Relaxed structures: P4/nmm ZrS(001) on P-1 HfZrO4(001) [baddeleyite (001)]

2 cells of ZrS(001) on 1 of HfZrO4(001), with [1-10] along [100]; the film is strained by +2.2% and +0.7% in the plane and −2.1% along its normal. The learned potential PET-MAD placed the film on the substrate, for up to three pairs of terminations. DFT then relaxed up to 6 Å on each side of the interface, with the rest of the substrate held and the rest of the film rigid, and the same atoms of each slab alone.

The interface (8 Hf, 32 O, 12 S and 20 Zr atoms), relaxed in r2SCAN+rVV10:
72
Lattice="5.1182 0 0 0.0125 5.1936 0 0 0 50.4" pbc="T T F"
O 2.811 3.72 7.056
O 5.106 1.075 7.399
Zr 1.569 5.01 7.953
Hf 3.939 2.479 8.234
O 0.357 3.677 8.715
O 2.361 1.356 9.122
O 2.75 3.999 9.627
O 4.689 1.725 10.163
Hf 1.266 2.856 10.538
Zr 3.507 0.26 10.919
O 0.067 4.308 11.283
O 1.918 1.36 11.879
O 2.393 3.861 12.189
O 4.216 0.894 12.875
Zr 0.838 4.999 13.15
Hf 3.048 2.41 13.578
O 4.775 3.48 13.855
O 1.483 1.296 14.558
O 1.979 3.943 14.774
O 3.805 1.758 15.478
Hf 0.415 2.828 15.755
Zr 2.624 0.239 16.183
O 4.364 4.344 16.458
O 1.045 1.368 17.17
O 1.555 3.859 17.386
O 3.354 0.883 18.099
Zr 5.094 4.988 18.374
Hf 2.185 2.399 18.802
O 3.913 3.469 19.079
O 0.621 1.284 19.782
O 1.117 3.932 19.998
O 2.943 1.747 20.702
Hf 4.67 2.817 20.979
Zr 1.762 0.228 21.407
O 3.502 4.333 21.682
O 0.203 1.364 22.372
O 0.684 3.866 22.674
O 2.54 0.934 23.264
Zr 4.219 4.981 23.631
Hf 1.327 2.362 24.026
O 3.001 3.542 24.414
O 4.949 1.237 24.934
O 0.245 3.87 25.408
O 2.24 1.535 25.824
Hf 3.765 2.761 26.277
Zr 1.035 0.179 26.652
O 2.623 4.131 27.214
O 4.88 1.546 27.434
S 0.014 4.171 28.986
S 2.362 1.473 29.08
Zr 2.594 4.061 29.505
Zr 4.911 1.591 29.594
Zr 5.012 4.123 31.645
Zr 2.443 1.534 31.683
S 2.454 4.126 32.208
S 5.001 1.529 32.261
S 2.447 1.528 34.517
S 5.012 4.125 34.517
Zr 5.007 1.529 35.048
Zr 2.454 4.126 35.048
Zr 2.445 1.528 37.174
Zr 5.011 4.125 37.174
S 5.003 1.526 37.703
S 2.451 4.122 37.703
S 2.444 1.513 39.998
S 5.01 4.109 39.998
Zr 5.003 1.513 40.65
Zr 2.45 4.109 40.65
Zr 2.431 1.51 42.613
Zr 4.997 4.106 42.613
S 4.99 1.507 43.305
S 2.437 4.104 43.305

The strained slab of P4/nmm ZrS(001) alone (12 S and 12 Zr atoms), relaxed in r2SCAN+rVV10:
24
Lattice="5.1182 0 0 0.0125 5.1936 0 0 0 28" pbc="T T F"
S 2.457 1.53 6.86
S 5.022 4.127 6.86
Zr 5.016 1.531 7.535
Zr 2.463 4.128 7.535
Zr 2.459 1.528 9.56
Zr 5.024 4.125 9.56
S 5.018 1.529 10.102
S 2.465 4.125 10.102
S 2.458 1.531 12.409
S 5.024 4.127 12.409
Zr 5.018 1.532 12.94
Zr 2.466 4.129 12.94
Zr 2.457 1.531 15.067
Zr 5.022 4.128 15.067
S 5.015 1.528 15.596
S 2.462 4.125 15.596
S 2.456 1.515 17.89
S 5.021 4.112 17.89
Zr 5.015 1.515 18.543
Zr 2.462 4.112 18.543
Zr 2.442 1.512 20.506
Zr 5.008 4.109 20.506
S 5.001 1.51 21.197
S 2.448 4.107 21.197

The interface (8 Hf, 32 O, 12 S and 20 Zr atoms), relaxed in r2SCAN+rVV10:
72
Lattice="5.1182 0 0 0.0125 5.1936 0 0 0 50.4" pbc="T T F"
O 3.239 4.133 7.057
O 0.469 1.612 7.378
Hf 2.005 2.866 7.981
Zr 4.379 0.219 8.186
O 0.769 4.178 8.721
O 2.803 1.336 9.117
O 3.156 3.843 9.64
O 5.11 0.973 10.157
Zr 1.675 5.004 10.55
Hf 3.931 2.415 10.933
O 0.477 3.546 11.297
O 2.356 1.329 11.884
O 2.816 3.974 12.2
O 4.668 1.769 12.872
Hf 1.277 2.839 13.149
Zr 3.487 0.25 13.577
O 0.108 4.355 13.852
O 1.907 1.379 14.564
O 2.418 3.871 14.78
O 4.216 0.894 15.492
Zr 0.838 4.999 15.767
Hf 3.048 2.41 16.195
O 4.775 3.48 16.473
O 1.483 1.296 17.176
O 1.979 3.943 17.392
O 3.805 1.758 18.095
Hf 0.415 2.828 18.373
Zr 2.624 0.239 18.801
O 4.364 4.344 19.076
O 1.045 1.368 19.788
O 1.555 3.859 20.004
O 3.354 0.883 20.716
Zr 5.094 4.988 20.991
Hf 2.185 2.399 21.419
O 3.913 3.469 21.696
O 0.641 1.27 22.377
O 1.109 3.915 22.679
O 2.988 1.685 23.266
Hf 4.649 2.815 23.626
Zr 1.773 0.246 24.029
O 3.453 4.243 24.428
O 0.279 1.398 24.941
O 0.684 3.913 25.418
O 2.677 1.074 25.837
Zr 4.196 5.012 26.34
Hf 1.454 2.414 26.62
O 3.011 3.622 27.218
O 0.207 1.076 27.438
S 0.418 3.63 28.955
S 2.803 1.085 29.073
Zr 2.994 3.684 29.5
Zr 0.237 1.019 29.593
Zr 0.322 3.654 31.634
Zr 2.872 1.056 31.678
S 2.882 3.654 32.201
S 0.312 1.056 32.255
S 2.875 1.056 34.509
S 0.322 3.653 34.509
Zr 0.317 1.057 35.041
Zr 2.882 3.654 35.041
Zr 2.874 1.056 37.167
Zr 0.321 3.653 37.167
S 0.314 1.053 37.696
S 2.879 3.65 37.696
S 2.873 1.041 39.99
S 0.32 3.637 39.99
Zr 0.313 1.04 40.643
Zr 2.879 3.637 40.643
Zr 2.859 1.038 42.606
Zr 0.307 3.634 42.606
S 0.3 1.035 43.297
S 2.865 3.632 43.297
